Relaxed surfaces of ScSnPd2 (Fm-3m)

Miller indices refer to the conventional cell with roughly a = 6.5 Å. A slab's termination, or an adsorbate's site, needn't be the most stable one. Unless it was free, the lattice is the bulk crystal's, which may come from another functional.

A (110) slab with C added as an adsorbate (CPd16Sc8Sn8), relaxed in RPBE with the first 16 atoms held:
33
Lattice="4.7022 6.6499 0 -4.7022 6.6499 0 0 0 21.9533" pbc="T T F"
Sn 0 3.325 6.098
Sn 0 9.975 6.098
Sc 0 0 6.231
Sc 0 6.65 6.231
Pd -2.351 4.957 6.341
Pd 2.351 4.957 6.341
Pd -2.351 8.342 6.341
Pd 2.351 8.342 6.341
Pd 0 1.653 8.496
Pd 0 4.997 8.496
Pd 0 8.303 8.496
Pd 0 11.647 8.496
Sc -2.351 3.325 8.554
Sc 2.351 3.325 8.554
Sn -2.351 6.65 8.569
Sn 2.351 6.65 8.569
Sn 0 3.325 10.902
Pd -2.377 4.991 10.877
Pd 2.377 4.991 10.877
Pd -2.325 8.309 10.877
Pd 2.325 8.309 10.877
Sn 0 9.975 10.859
Sc 0 0.032 10.986
Sc 0 6.618 10.986
Pd 0 8.35 13.084
Pd 0 11.6 13.084
Sc -2.187 3.325 13.196
Sc 2.187 3.325 13.196
C 0 3.325 13.276
Sn -2.351 6.65 13.342
Sn 2.351 6.65 13.342
Pd 0 1.241 13.501
Pd 0 5.408 13.501
